Relaxed crystal structures

K2NbP2 (Ibam), relaxed in PBEsol:
{"group": "Ibam", "cell": {"a": 7.126, "b": 12.965, "c": 6.319}, "sites": [["K", "8j", 0.1472, 0.3464, 0], ["Nb", "4a", 0, 0, 0.25], ["P", "8j", 0.1873, 0.0973, 0]]}

Na2VP2 (P-4m2), relaxed in r2SCAN:
{"group": "P-4m2", "cell": {"a": 3.935, "c": 6.624}, "sites": [["Na", "2g", 0, 0.5, 0.6465], ["V", "1a", 0, 0, 0], ["P", "2g", 0, 0.5, 0.1915]]}

BaV2P2 (I4/mmm), relaxed in PBEsol:
{"group": "I4/mmm", "cell": {"a": 3.773, "c": 13.32}, "sites": [["Ba", "2a", 0, 0, 0], ["V", "4d", 0, 0.5, 0.25], ["P", "4e", 0, 0, 0.3591]]}
